Relaxed structures: InOBr on In2Se3-oct

In the stack, the two sheets are strained by up to about 3% to share a cell.

The stack (Br24In50O24Se39), relaxed in r2SCAN+rVV10:
137
Lattice="14.3632 0 0 -7.0069 12.5381 0 0 0 30.1315" pbc="T T F"
Se -0.001 0.005 6.979
Se 10.508 0.97 6.981
Se 6.654 1.935 6.982
Se 2.8 2.9 6.982
Se -1.052 3.864 6.981
Se 9.455 4.827 6.982
Se 5.602 5.792 6.983
Se 1.749 6.758 6.982
Se -2.104 7.722 6.983
Se 8.404 8.686 6.982
Se 4.553 9.649 6.981
Se 0.699 10.614 6.981
Se -3.156 11.579 6.981
In 8.294 0.312 8.237
In 4.44 1.277 8.238
In 0.587 2.24 8.237
In 11.097 3.206 8.238
In 7.243 4.17 8.24
In 3.387 5.136 8.239
In -0.465 6.099 8.238
In 10.043 7.065 8.237
In 6.191 8.028 8.24
In 2.339 8.993 8.239
In -1.515 9.958 8.239
In -5.369 10.922 8.239
In 5.141 11.886 8.237
Se 8.289 0.324 10.741
Se 4.435 1.291 10.745
Se 0.584 2.254 10.745
Se 11.094 3.22 10.743
Se 7.237 4.185 10.748
Se 3.385 5.149 10.749
Se -0.468 6.112 10.747
Se 10.041 7.075 10.747
Se 6.187 8.04 10.749
Se 2.334 9.003 10.747
Se -1.52 9.968 10.745
Se -5.374 10.934 10.746
Se 5.138 11.897 10.744
In 2.216 0.649 12.435
In 12.733 1.615 12.427
In 8.873 2.578 12.425
In 5.02 3.542 12.437
In 1.171 4.507 12.437
In -2.684 5.469 12.435
In 7.821 6.434 12.441
In 3.971 7.4 12.442
In 0.115 8.36 12.435
In -3.743 9.325 12.435
In 6.77 10.294 12.439
In 2.919 11.255 12.428
In -0.943 12.219 12.426
Se 10.517 0.964 13.739
Se 6.658 1.912 13.749
Se 0.696 10.61 13.748
Se 0.003 -0.001 13.762
Se 2.808 2.886 13.769
Se -1.039 3.854 13.76
Se 9.464 4.809 13.763
Se 5.607 5.778 13.776
Se 1.756 6.75 13.773
Se -2.104 7.711 13.767
Se 8.404 8.673 13.772
Se 4.554 9.646 13.77
Se -3.16 11.562 13.757
Br 1.228 1.735 17.232
Br 12.018 3.825 17.244
Br 3.07 4.871 17.233
Br 8.465 5.928 17.24
Br -0.492 6.956 17.238
Br 4.91 8 17.236
Br -4.049 9.057 17.234
Br 6.745 11.133 17.236
Br -2.203 12.195 17.245
Br 10.184 0.686 17.261
Br 6.631 2.797 17.251
Br 1.354 10.086 17.254
In 0.31 0.169 19.194
In 5.71 1.215 19.201
In 11.111 2.262 19.205
In 2.149 3.304 19.193
In 7.548 4.351 19.2
In -1.413 5.396 19.198
In 3.988 6.438 19.194
In 9.387 7.484 19.195
In 0.427 8.528 19.201
In 5.827 9.572 19.195
In -3.136 10.617 19.197
In 2.266 11.663 19.208
O 7.49 0.17 19.844
O 12.894 1.216 19.839
O 3.929 2.26 19.839
O 9.328 3.306 19.843
O 0.369 4.351 19.838
O 5.767 5.395 19.841
O -3.195 6.44 19.84
O 2.209 7.484 19.841
O 7.608 8.529 19.839
O -1.355 9.573 19.841
O 4.049 10.619 19.842
O -4.916 11.663 19.838
O 10.193 0.695 20.524
O 1.23 1.737 20.513
O 6.629 2.781 20.519
O 12.032 3.829 20.518
O 3.068 4.871 20.513
O 8.469 5.917 20.515
O -0.493 6.962 20.516
O 4.908 8.007 20.515
O -4.056 9.05 20.513
O 1.346 10.097 20.522
O 6.747 11.142 20.515
O -2.218 12.184 20.517
In 3.01 0.692 21.151
In 8.41 1.737 21.154
In -0.549 2.783 21.152
In 4.848 3.826 21.152
In 10.249 4.872 21.153
In 1.289 5.918 21.152
In 6.687 6.961 21.151
In -2.275 8.006 21.153
In 3.129 9.052 21.153
In 8.526 10.095 21.151
In -0.436 11.141 21.154
In 4.968 12.187 21.153
Br 7.492 0.17 23.116
Br 12.893 1.215 23.114
Br 3.93 2.26 23.113
Br 9.332 3.305 23.115
Br 0.369 4.349 23.113
Br 5.769 5.394 23.114
Br -3.193 6.439 23.114
Br 2.207 7.483 23.114
Br 7.609 8.529 23.113
Br -1.354 9.573 23.115
Br 4.047 10.618 23.115
Br -4.916 11.663 23.113
